Relaxed surfaces of Nb3Mn3ZnSi2 (P-62m)

Miller indices refer to the conventional cell with roughly a = 6.6 Å, c = 3.6 Å. A slab's termination, or an adsorbate's site, needn't be the most stable one. Unless it was free, the lattice is the bulk crystal's, which may come from another functional.

A (11-21) slab (15 Mn, 15 Nb, 10 Si and 5 Zn atoms, net moment 39.1 μB), relaxed in r2SCAN with the first 15 atoms held:
45
Lattice="7.5026 0 0 -1.2178 7.4031 0 0 0 25.6742" pbc="T T F"
Nb 3.749 0.721 10.823
Nb 0.103 3.816 10.823
Si 6.285 1.511 11.021
Si 0.471 6.447 11.021
Zn 4.223 4.974 12.232
Mn 2.638 3.107 12.255
Nb 0.842 0.992 12.628
Mn 6.548 5.462 12.826
Mn 4.327 7.348 12.826
Nb 5.438 2.71 13.244
Nb 1.792 5.806 13.244
Si 3.378 1.033 13.442
Si 0.471 3.501 13.442
Mn 4.327 5.096 14.676
Zn 5.912 6.963 14.653
Zn 0.91 1.072 7.058
Mn 5.63 6.632 7.536
Mn 3.234 1.609 7.928
Mn 1.063 3.453 7.928
Nb 3.763 4.433 8.065
Si 6.333 4.406 8.441
Si 3.32 6.964 8.441
Nb 5.985 1.784 8.488
Nb 0.789 6.195 8.488
Mn 0.873 1.028 9.658
Zn 2.458 2.895 9.87
Nb 5.421 6.386 10.236
Mn 4.843 3.471 10.329
Mn 2.639 5.342 10.329
Nb 2.505 2.95 15.079
Mn 1.951 0.093 15.318
Mn -0.225 1.94 15.318
Nb 4.705 0.395 15.625
Nb -0.374 4.707 15.625
Si 5.057 3.031 15.794
Si 2.17 5.482 15.794
Mn 5.99 7.056 17.15
Zn 1.295 1.525 17.305
Nb 4.239 4.993 17.39
Mn 3.657 2.085 17.684
Mn 1.464 3.947 17.684
Nb 6.329 2.451 17.891
Nb 1.391 6.643 17.891
Si 5.064 0.104 18.299
Si -0.719 5.014 18.299

A (20-21) slab (30 Mn, 30 Nb, 20 Si and 10 Zn atoms, net moment 76.4 μB), relaxed in r2SCAN:
90
Lattice="6.6043 0 0 0 18.2647 0 0 0 25.9272" pbc="T T F"
Mn 1.668 18.106 7.459
Si 3.254 3.984 8.082
Si 0.007 13.104 8.082
Zn 6.556 1.458 8.192
Zn 3.593 10.438 8.172
Nb 1.333 15.367 8.349
Nb 4.577 6.231 8.365
Mn 5.695 3.813 8.519
Mn 2.457 12.777 8.454
Mn 5.844 17.347 8.52
Mn 2.465 8.258 8.607
Nb 3.84 1.377 8.653
Nb 0.602 10.512 8.67
Si 6.603 7.904 8.776
Si 3.405 16.972 8.75
Nb 1.423 5.67 9.019
Nb 4.76 14.742 9.013
Mn 1.663 2.769 9.521
Mn 5.035 11.93 9.59
Nb 1.385 18.173 10.31
Nb 4.702 9.034 10.359
Si 6.583 15.881 10.438
Si 3.268 6.759 10.461
Mn 2.494 10.849 10.529
Mn 5.75 1.778 10.585
Mn 5.756 6.415 10.671
Mn 2.471 15.563 10.679
Zn 6.593 4.087 10.798
Nb 3.812 4.169 10.79
Zn 3.273 13.197 10.764
Nb 0.547 13.289 10.788
Si 3.274 1.589 11.134
Nb 1.336 8.412 11.144
Si 0.01 10.712 11.141
Nb 4.639 17.557 11.102
Mn 4.962 14.643 11.849
Mn 1.655 5.524 11.881
Si 6.577 0.396 12.535
Nb 1.38 2.663 12.637
Si 3.29 9.527 12.554
Nb 4.704 11.793 12.629
Mn 2.418 0.081 12.908
Mn 5.737 9.225 12.923
Mn 5.72 4.662 13.019
Nb 3.838 6.94 12.974
Zn 6.576 6.939 12.969
Mn 2.435 13.783 13.004
Nb 0.536 16.068 12.953
Zn 3.274 16.069 12.958
Nb 4.682 2.081 13.29
Nb 1.402 11.215 13.298
Si 3.275 4.348 13.392
Si 6.592 13.481 13.373
Mn 4.958 17.484 14.046
Mn 1.659 8.365 14.078
Si 6.576 3.155 14.793
Nb 1.337 5.451 14.826
Si 3.312 12.296 14.786
Nb 4.638 14.596 14.783
Nb 0.51 0.575 15.137
Zn 3.291 0.656 15.129
Nb 3.849 9.72 15.139
Mn 5.773 7.446 15.249
Zn 6.575 9.811 15.163
Mn 2.447 2.965 15.342
Mn 2.454 16.593 15.256
Mn 5.796 12.159 15.398
Si 3.28 7.127 15.489
Si 6.57 16.249 15.466
Nb 4.687 4.835 15.617
Nb 1.4 13.975 15.569
Mn 1.732 11.078 16.337
Mn 4.965 1.975 16.406
Nb 1.458 8.266 16.914
Nb 4.725 17.338 16.908
Si 0.103 6.036 17.177
Si 3.301 15.104 17.151
Nb 0.538 3.367 17.274
Nb 3.905 12.496 17.257
Mn 5.767 14.75 17.32
Mn 2.393 0.931 17.408
Mn 2.542 5.661 17.407
Mn 5.759 10.231 17.474
Nb 4.635 7.641 17.578
Nb 1.274 16.778 17.562
Zn 3.253 3.286 17.735
Si 6.556 0.759 17.845
Si 3.309 9.905 17.845
Zn 0.29 12.57 17.755
Mn 4.97 4.902 18.468

A (10-10) slab (6 Mn, 6 Nb, 4 Si and 2 Zn atoms, net moment 16.2 μB), relaxed in r2SCAN with the first 7 atoms held:
18
Lattice="3.5598 0 0 0 6.6043 0 0 0 24.7619" pbc="T T F"
Mn 0 4.143 10.195
Mn 0 1.62 11.652
Zn 1.78 3.302 11.652
Nb 1.78 6.063 11.652
Mn 0 4.143 13.109
Si 0 0 13.559
Nb 1.78 1.922 14.044
Mn 0 0.738 7.326
Si 0 3.314 7.827
Nb 1.78 5.204 8.411
Nb 1.78 1.914 9.23
Si 0 0 9.759
Nb 1.78 5.236 15.019
Si 0 3.273 15.381
Mn 0 0.825 16.037
Nb 1.78 2.754 17.165
Mn 0 4.791 17.321
Zn 1.78 6.556 17.639

A (0001) slab (9 Mn, 9 Nb, 6 Si and 3 Zn atoms, net moment 23.7 μB), relaxed in r2SCAN with the first 9 atoms held:
27
Lattice="6.6043 0 0 -3.3021 5.7195 0 0 0 23.6794" pbc="T T F"
Zn 0 0 10.95
Nb 3.843 0 10.95
Nb 1.381 2.391 10.95
Nb -1.922 3.328 10.95
Mn 1.682 0 12.73
Mn -0.841 1.457 12.73
Si 3.302 1.906 12.73
Si 0 3.813 12.73
Mn 2.461 4.262 12.73
Zn 0 0 7.002
Nb 3.928 0 7.62
Nb 1.338 2.317 7.62
Nb -1.964 3.402 7.62
Mn 1.648 0 9.03
Mn -0.824 1.427 9.03
Mn 2.478 4.292 9.03
Si 3.302 1.906 9.219
Si 0 3.813 9.219
Nb 3.837 0 14.497
Nb 1.383 2.396 14.497
Nb -1.919 3.323 14.497
Zn 0 0 14.565
Mn 1.733 0 16.327
Mn -0.866 1.501 16.327
Si 3.302 1.906 16.262
Si 0 3.813 16.262
Mn 2.436 4.219 16.327
